Relaxed point defects in ZnIn4P4S (R3m)

Each is one defect in a periodic cell, named by the atoms that it adds and removes. Nearby atoms may have rearranged, and its site needn't be the most stable one. Unless it was free, the lattice is the bulk crystal's, which may come from another functional.

One interstitial Na atom (In28NaP28S7Zn7, charge +1), relaxed in r2SCAN:
71
Lattice="-8.2565 -7.1504 0 2.0641 -10.7255 0 0 -2.3835 16.7346" pbc="T T T"
Zn -1.949 -10.76 0.021
Zn -6.2 -10.741 0.049
Zn 2.043 -10.624 0.021
Zn -0.074 -7.244 0.025
Zn -4.85 -14.449 0.134
Zn -3.637 -7.733 0.13
Zn -1.818 -2.875 0.135
Na -4.127 -4.776 0.223
P -6.203 -17.879 2.335
P -4.144 -14.311 2.32
P -6.191 -10.735 2.341
P -2.05 -10.724 2.334
P -4.11 -7.175 2.313
P 0.01 -7.179 2.338
P -2.046 -3.564 2.319
In -4.115 -11.916 3.18
In 0.005 -11.908 3.25
In -6.195 -8.355 3.173
In -2.034 -8.363 3.247
In -4.115 -4.781 3.246
In 0.018 -4.8 3.182
In -6.196 -15.522 3.254
P -4.131 -11.924 5.747
P -6.186 -8.348 5.735
P 0.002 -4.783 5.749
P -6.18 -15.498 5.796
P 0.006 -11.922 5.792
P -2.063 -8.352 5.787
P -4.122 -4.78 5.766
In -4.118 -16.715 6.63
In -6.184 -13.114 6.634
In -2.068 -13.115 6.61
In -4.131 -9.548 6.618
In 0.01 -9.54 6.631
In -2.044 -5.978 6.631
In 0.023 -2.404 6.601
P -4.115 -16.705 9.191
P -6.19 -13.116 9.206
P -2.071 -13.136 9.167
P -4.124 -9.54 9.182
P -0.007 -9.535 9.185
P -2.068 -5.968 9.191
P 0.023 -2.394 9.163
In -6.195 -17.891 9.998
In -4.124 -14.332 10.044
In -2.06 -10.76 10.002
In -0.002 -7.16 10.049
In -2.043 -3.578 9.994
In -6.173 -10.735 10.05
In -4.116 -7.172 10.068
P -6.228 -17.871 12.562
P -4.119 -14.342 12.622
P -2.066 -10.774 12.566
P -6.178 -10.708 12.625
P -0.035 -7.155 12.628
P -2.033 -3.56 12.557
P -4.126 -7.158 12.653
In -6.212 -15.51 13.403
In -1.993 -15.483 13.428
In -4.12 -11.952 13.404
In 0.002 -11.932 13.438
In -2.074 -8.427 13.435
In -6.239 -8.31 13.43
In 0.011 -4.763 13.404
S -6.418 -15.436 15.939
S -1.8 -15.358 15.929
S -4.086 -12.168 15.938
S -2.07 -8.652 15.933
S -6.432 -8.197 15.93
S 0.18 -4.614 15.938
S 0.003 -11.929 15.963

One interstitial Na atom (In28NaP28S7Zn7, charge -1), relaxed in r2SCAN:
71
Lattice="-8.2565 -7.1504 0 2.0641 -10.7255 0 0 -2.3835 16.7346" pbc="T T T"
Zn -1.778 -10.613 0.028
Na -3.916 -4.414 0.099
Zn -1.495 -2.812 0.283
P -4.132 -14.284 2.059
P -6.188 -17.881 2.302
P -6.177 -10.728 2.312
P -2.036 -10.687 2.332
P -4.125 -7.167 2.28
P -0.012 -7.147 2.317
P -2.016 -3.561 2.375
In -6.16 -15.477 3.101
In -4.099 -11.945 3.102
In 0.007 -11.879 3.248
In -6.182 -8.349 3.175
In -2.057 -8.327 3.222
In -4.188 -4.776 3.157
In 0.051 -4.794 3.214
P -6.174 -15.484 5.692
P -4.125 -11.924 5.696
P -6.186 -8.347 5.741
P -4.139 -4.757 5.706
P 0.007 -11.907 5.794
P -2.065 -8.335 5.776
P 0.009 -4.774 5.775
In -4.13 -16.696 6.607
In -6.167 -13.125 6.622
In -2.073 -13.107 6.615
In -4.124 -9.55 6.621
In 0.027 -9.514 6.623
In -2.07 -5.954 6.626
In 0.018 -2.392 6.634
P -4.139 -16.698 9.169
P -6.199 -13.136 9.184
P -2.06 -13.138 9.164
P -4.135 -9.511 9.191
P -0.004 -9.538 9.185
P -2.1 -5.916 9.178
P -0.002 -2.388 9.178
In -2.078 -10.759 10.024
In -6.188 -10.746 10.028
In -0.05 -7.147 10.034
In -6.192 -17.895 10.072
In -4.112 -14.332 10.066
In -4.134 -7.121 10.117
In -2.047 -3.554 10.16
P -6.234 -17.896 12.635
P -4.171 -14.384 12.626
P -6.249 -10.83 12.58
P -2.084 -10.8 12.579
P -0.162 -7.144 12.596
P -0.299 -14.443 12.651
P -4.207 -7.106 12.689
In -6.337 -15.462 13.371
In -0.011 -12.074 13.391
In -4.151 -12.004 13.404
In -6.212 -8.457 13.388
In -2.186 -8.431 13.421
In -0.187 -4.716 13.357
In -2.958 -15.927 14.309
S -1.085 -14.969 15.776
S -6.515 -15.395 15.919
S -4.031 -12.124 15.945
S 0.164 -11.777 15.936
S -2.188 -8.677 15.911
S -6.129 -8.531 15.927
S 0.375 -4.619 15.88
Zn -4.493 -16.583 16.384
Zn -6.095 -13.146 16.727
Zn -4.124 -9.866 16.685
Zn -0.13 -9.532 16.724
Zn -8.157 -9.444 16.708

One interstitial Na atom (In28NaP28S7Zn7, atomic moments summing to 0.5 μB), relaxed in r2SCAN:
71
Lattice="-8.2565 -7.1504 0 2.0641 -10.7255 0 0 -2.3835 16.7346" pbc="T T T"
Zn -6.184 -10.74 0
Zn 0 -7.177 0.006
Zn -4.182 -14.249 0.3
P -6.202 -17.882 2.292
P -6.193 -10.72 2.313
P -2.066 -10.727 2.301
P -4.134 -7.152 2.296
P -0.009 -7.151 2.317
P -2.066 -3.581 2.302
P -4.136 -14.303 2.536
In -6.242 -15.535 3.21
In -4.124 -11.866 3.221
In -0.003 -11.929 3.157
In -2.069 -8.351 3.163
In -6.193 -8.337 3.159
In -4.083 -4.8 3.204
In 0.007 -4.769 3.165
P -0.001 -11.924 5.723
P -6.184 -8.334 5.721
P -2.062 -8.345 5.734
P -0.001 -4.766 5.732
P -6.213 -15.515 5.763
P -4.13 -11.895 5.774
P -4.131 -4.772 5.755
In -4.128 -16.694 6.602
In -6.191 -13.126 6.579
In -2.058 -13.115 6.593
In -0.011 -9.559 6.613
In -4.123 -9.515 6.618
In -2.063 -5.964 6.587
In 0.017 -2.378 6.571
P -6.19 -13.142 9.145
P -2.09 -5.943 9.144
P 0.034 -2.357 9.136
P -4.127 -16.68 9.164
P -2.06 -13.106 9.161
P -4.126 -9.523 9.184
P -0.008 -9.543 9.177
In -6.18 -17.865 10.046
In -4.11 -14.308 10.048
In -6.185 -10.765 9.97
In -2.063 -10.735 10.031
In -0.029 -7.143 9.969
In -2.023 -3.556 9.966
In -4.134 -7.145 10.052
P -6.129 -10.917 12.538
P -0.279 -7.106 12.517
P -1.835 -3.431 12.522
P -6.153 -17.786 12.617
P -4.079 -14.372 12.614
P -2.062 -10.743 12.599
P -4.231 -7.132 12.622
In -1.795 -15.362 13.323
In -6.411 -15.279 13.339
In -6.247 -8.574 13.331
In -4.045 -12.016 13.449
In 0.056 -11.819 13.443
In -2.222 -8.386 13.451
In 0.039 -4.8 13.457
Na -4.131 -16.648 14.388
S -2.066 -15.494 15.939
S -6.212 -8.35 15.921
S -6.197 -15.5 15.969
S -4.133 -11.925 15.96
S -0.007 -11.916 15.958
S -2.082 -8.352 15.96
S -0.002 -4.78 15.958
Zn -2.08 -13.121 16.723
Zn -8.255 -9.528 16.712
Zn -4.138 -9.53 16.718
Zn -2.085 -5.974 16.723
